Relaxed structures: CdSe/Zn0.25Mg0.75Se0.0625Te0.9375 on ZnTe(001)

Each layer is strained to the substrate's lattice, and an alloy is one quasirandom cell.

Bulk Zn0.25Mg0.75Se0.0625Te0.9375, strained in its (001) plane (12 Mg, 1 Se, 15 Te and 4 Zn atoms), relaxed in r2SCAN+rVV10:
32
Lattice="8.6083 0 0 0 8.6083 0 0 0 13.2566" pbc="T T T"
Zn 0.018 4.274 0.827
Mg 4.304 4.3 0.795
Mg 4.426 0.031 0.904
Zn 8.535 0.022 0.88
Te 2.088 0.004 2.393
Se 6.542 0.011 2.391
Te 2.092 4.302 2.437
Te 6.535 4.288 2.431
Mg 6.498 2.012 4.015
Mg 6.542 6.594 4.003
Mg 2.115 2.127 4.123
Mg 2.122 6.485 4.121
Te 4.334 2.144 5.727
Te 4.354 6.46 5.719
Te 8.582 2.084 5.844
Te 0.001 6.541 5.869
Mg 4.295 0 7.443
Mg 4.259 4.301 7.447
Zn 0.032 0.026 7.477
Mg 8.606 4.301 7.482
Te 2.088 0.051 9.138
Te 6.431 4.309 9.135
Te 6.535 8.605 9.051
Te 2.128 4.227 9.24
Zn 2.094 2.097 10.826
Mg 6.483 2.127 10.789
Mg 2.07 6.481 10.847
Mg 6.484 6.482 10.8
Te 4.238 2.12 12.367
Te 4.3 6.507 12.442
Te 0.038 2.13 12.524
Te 8.564 6.468 12.619

A superlattice of the two layers (24 Cd, 18 Mg, 26 Se, 22 Te and 6 Zn atoms), relaxed in r2SCAN:
96
Lattice="8.6083 0 0 0 8.6083 0 0 0 38.3001" pbc="T T T"
Cd 4.33 4.31 0.712
Cd 4.311 8.599 0.739
Cd 8.589 4.308 0.764
Cd 0.001 8.603 0.791
Se 2.171 4.306 2.272
Se 6.445 4.306 2.319
Se 2.171 8.604 2.31
Se 6.446 8.605 2.323
Cd 2.161 2.161 3.842
Cd 2.16 6.445 3.847
Cd 6.454 2.151 3.862
Cd 6.454 6.455 3.867
Se 0.009 2.154 5.393
Se 4.302 2.154 5.405
Se 0.008 6.453 5.397
Se 4.301 6.453 5.408
Cd 0.003 0 6.942
Cd 4.305 0 6.949
Cd 0.003 4.302 6.947
Cd 4.306 4.303 6.952
Se 2.153 0 8.493
Se 6.459 0 8.495
Se 2.154 4.303 8.494
Se 6.459 4.303 8.495
Cd 2.158 2.152 10.038
Cd 6.452 2.153 10.044
Cd 2.158 6.456 10.037
Cd 6.452 6.455 10.043
Se 0.004 2.158 11.578
Se 4.301 2.157 11.599
Se 0.005 6.452 11.577
Se 4.301 6.453 11.597
Cd 0.004 0.001 13.111
Cd 4.299 0 13.142
Cd 0.016 4.305 13.128
Cd 4.288 4.306 13.157
Se 2.136 0.001 14.68
Se 6.472 0.001 14.66
Se 2.136 4.308 14.722
Se 6.47 4.308 14.665
Cd 6.491 2.154 16.198
Cd 6.497 6.459 16.207
Cd 2.11 2.133 16.251
Cd 2.103 6.48 16.258
Se 4.325 2.131 17.723
Se 4.324 6.487 17.72
Se 8.578 2.14 17.845
Se 8.579 6.477 17.853
Mg 4.434 0.003 19.146
Mg 4.319 4.312 19.055
Zn 8.59 4.302 19.131
Zn 8.528 0.012 19.19
Te 2.105 0 20.653
Te 2.096 4.31 20.682
Te 6.511 4.315 20.723
Se 6.524 8.604 20.67
Mg 6.504 2.021 22.266
Mg 6.519 6.593 22.293
Mg 2.111 2.138 22.369
Mg 2.119 6.475 22.381
Te 4.332 2.145 23.973
Te 4.333 6.462 23.999
Te 8.584 2.086 24.09
Te 8.607 6.539 24.125
Zn 0.027 0.027 25.729
Mg 4.283 0.012 25.705
Mg 0.002 4.296 25.729
Mg 4.271 4.289 25.706
Te 6.528 0.001 27.302
Te 2.081 0.054 27.389
Te 6.441 4.314 27.385
Te 2.132 4.227 27.482
Mg 6.488 2.134 29.031
Mg 6.497 6.483 29.048
Zn 2.092 2.1 29.074
Mg 2.092 6.478 29.084
Te 4.242 2.101 30.603
Te 4.312 6.509 30.685
Te 0.036 2.13 30.77
Te 8.583 6.475 30.856
Zn 0.021 4.279 32.322
Mg 4.3 4.284 32.264
Mg 4.422 0.025 32.415
Zn 8.544 0.023 32.393
Te 2.094 0.007 33.925
Se 6.538 0.012 33.896
Te 2.107 4.298 33.922
Te 6.517 4.277 33.898
Mg 6.495 2.027 35.507
Mg 6.509 6.566 35.469
Mg 2.128 2.15 35.641
Mg 2.138 6.458 35.627
Te 4.348 2.136 37.245
Te 4.365 6.469 37.224
Te 8.575 2.139 37.307
Te 8.579 6.466 37.289
